Relaxed structures: ZrRh6Ge4

One point defect at a time was put into ZrRh6Ge4: Ge vacancy (9-fold site); C interstitial. The perfect cell has 33 atoms. Its lattice was held, and the atoms relaxed.

ZrRh6Ge4 (P-6m2), relaxed in PBEsol:
{"group": "P-6m2", "cell": {"a": 7.11, "c": 3.729}, "sites": [["Ge", "1c", "1/3", "2/3", 0], ["Ge", "3k", 0.3907, 0.1953, 0.5], ["Rh", "3j", 0.5333, 0.0665, 0], ["Rh", "3k", 0.1955, 0.3909, 0.5], ["Zr", "1a", 0, 0, 0]]}

A neutral Ge vacancy (9-fold site) in ZrRh6Ge4 (P-6m2), 33-atom cell, relaxed in r2SCAN:
{"group": "R32", "cell": {"a": 12.386, "c": 11.21}, "sites": [["Ge", "6c", 0, 0, 0.3235], ["Ge", "9e", 0, 0.4728, 0.5], ["Ge", "18f", 0, 0.4722, 0.8325], ["Rh", "9d", 0, 0.2051, 0], ["Rh", "9e", 0, 0.8625, 0.5], ["Rh", "18f", 0.0005, 0.8649, 0.8516], ["Rh", "18f", 0.0019, 0.1981, 0.3316], ["Zr", "9d", 0, 0.6666, 0]]}

A neutral Ge vacancy (9-fold site) in ZrRh6Ge4 (P-6m2), 33-atom cell, relaxed in PBEsol:
{"group": "R32", "cell": {"a": 12.315, "c": 11.186}, "sites": [["Ge", "6c", 0, 0, 0.3225], ["Ge", "9e", 0, 0.4735, 0.5], ["Ge", "18f", 0.0001, 0.4721, 0.1678], ["Rh", "9d", 0, 0.2049, 0], ["Rh", "9e", 0, 0.8637, 0.5], ["Rh", "18f", 0.0003, 0.8662, 0.8532], ["Rh", "18f", 0.002, 0.1982, 0.3314], ["Zr", "9d", 0, 0.664, 0]]}

A neutral C interstitial in ZrRh6Ge4 (P-6m2), 33-atom cell, relaxed in r2SCAN:
{"group": "R32", "cell": {"a": 12.386, "c": 11.21}, "sites": [["C", "3b", 0, 0, 0.5], ["Ge", "9d", 0, 0.3368, 0], ["Ge", "9e", 0, 0.7985, 0.5], ["Ge", "18f", 0.0001, 0.8031, 0.8356], ["Rh", "9d", 0, 0.5349, 0], ["Rh", "9e", 0, 0.1905, 0.5], ["Rh", "18f", 0.0001, 0.1951, 0.1662], ["Rh", "18f", 0.0006, 0.5323, 0.6655], ["Zr", "3a", 0, 0, 0], ["Zr", "6c", 0, 0, 0.3072]]}

A neutral C interstitial in ZrRh6Ge4 (P-6m2), 33-atom cell, relaxed in PBEsol:
{"group": "R32", "cell": {"a": 12.315, "c": 11.186}, "sites": [["C", "3b", 0, 0, 0.5], ["Ge", "9d", 0, 0.3369, 0], ["Ge", "9e", 0, 0.798, 0.5], ["Ge", "18f", 0.0001, 0.8035, 0.8356], ["Rh", "9d", 0, 0.535, 0], ["Rh", "9e", 0, 0.1892, 0.5], ["Rh", "18f", 0.0002, 0.1963, 0.1659], ["Rh", "18f", 0.0005, 0.5322, 0.6654], ["Zr", "3a", 0, 0, 0], ["Zr", "6c", 0, 0, 0.3074]]}
